Relaxed surfaces of Ti5Ag4 (P3m1)

Miller indices refer to the conventional cell with roughly a = 2.9 Å, c = 21.2 Å. A slab's termination, or an adsorbate's site, needn't be the most stable one. Unless it was free, the lattice is the bulk crystal's, which may come from another functional.

A (0001) slab (4 Ag and 5 Ti atoms), relaxed in r2SCAN with the first 5 atoms held:
9
Lattice="2.9231 0 0 -1.4616 2.5315 0 0 0 33.3811" pbc="T T F"
Ti 0 0 12.106
Ti 0 1.688 14.335
Ti 0 0 16.697
Ti 0 1.688 19.059
Ti 0 0 21.289
Ag 0 0 7.389
Ag 0 1.688 9.762
Ag 0 1.688 23.631
Ag 1.462 0.844 25.993

A (0001) slab with Cl added as an adsorbate (12 Ag, 1 Cl and 15 Ti atoms), relaxed in r2SCAN with the first 21 atoms held:
28
Lattice="0 5.063 0 -4.3847 2.5315 0 0 0 33.3811" pbc="T T F"
Ag -1.462 0.844 6.138
Ag -2.923 3.375 6.138
Ag 0 3.375 6.138
Ag -2.923 1.688 8.5
Ag 0 1.688 8.5
Ag -1.462 4.219 8.5
Ti 0 0 10.842
Ti -1.462 2.531 10.842
Ti -2.923 5.063 10.842
Ti -2.923 1.688 13.072
Ti 0 1.688 13.072
Ti -1.462 4.219 13.072
Ti 0 0 15.434
Ti -1.462 2.531 15.434
Ti -2.923 5.063 15.434
Ti -2.923 1.688 17.796
Ti 0 1.688 17.796
Ti -1.462 4.219 17.796
Ti 0 0 20.025
Ti -1.462 2.531 20.025
Ti -2.923 5.063 20.025
Ag -2.936 1.695 22.398
Ag -4.372 4.227 22.398
Ag -1.462 4.204 22.398
Ag -4.326 2.498 24.772
Ag -1.462 2.599 24.772
Ag -2.982 5.029 24.772
Cl -1.462 0.844 26.712

A (0001) slab with Cl added as an adsorbate (12 Ag, 1 Cl and 15 Ti atoms), relaxed in r2SCAN with the first 21 atoms held:
28
Lattice="0 5.063 0 -4.3847 2.5315 0 0 0 33.3811" pbc="T T F"
Ag 0 0 6.139
Ag -1.462 2.531 6.139
Ag -2.923 5.063 6.139
Ag -2.923 1.688 8.512
Ag 0 1.688 8.512
Ag -1.462 4.219 8.512
Ti 0 0 10.856
Ti -1.462 2.531 10.856
Ti -2.923 5.063 10.856
Ti -2.923 1.688 13.085
Ti 0 1.688 13.085
Ti -1.462 4.219 13.085
Ti 0 0 15.447
Ti -1.462 2.531 15.447
Ti -2.923 5.063 15.447
Ti -2.923 1.688 17.809
Ti 0 1.688 17.809
Ti -1.462 4.219 17.809
Ti 0 0 20.039
Ti -1.462 2.531 20.039
Ti -2.923 5.063 20.039
Ag -2.923 1.708 22.41
Ag -0.018 1.677 22.411
Ag -1.443 4.208 22.411
Ag -1.404 0.875 24.78
Ag -2.923 3.306 24.779
Ag -0.058 3.407 24.78
Cl -2.923 5.059 26.723

A (0001) slab with Cl added as an adsorbate (12 Ag, 1 Cl and 15 Ti atoms), relaxed in r2SCAN with the first 21 atoms held:
28
Lattice="0 5.063 0 -4.3847 2.5315 0 0 0 33.3811" pbc="T T F"
Ag -1.462 0.844 6.138
Ag -2.923 3.375 6.138
Ag 0 3.375 6.138
Ag -2.923 1.688 8.5
Ag 0 1.688 8.5
Ag -1.462 4.219 8.5
Ti 0 0 10.842
Ti -1.462 2.531 10.842
Ti -2.923 5.063 10.842
Ti -2.923 1.688 13.072
Ti 0 1.688 13.072
Ti -1.462 4.219 13.072
Ti 0 0 15.434
Ti -1.462 2.531 15.434
Ti -2.923 5.063 15.434
Ti -2.923 1.688 17.796
Ti 0 1.688 17.796
Ti -1.462 4.219 17.796
Ti 0 0 20.025
Ti -1.462 2.531 20.025
Ti -2.923 5.063 20.025
Ag -2.913 1.682 22.4
Ag 0 1.7 22.4
Ag -1.472 4.213 22.4
Ag 0 0 24.684
Ag -1.462 2.531 24.842
Ag -2.923 5.063 24.842
Cl 0 0 27.059
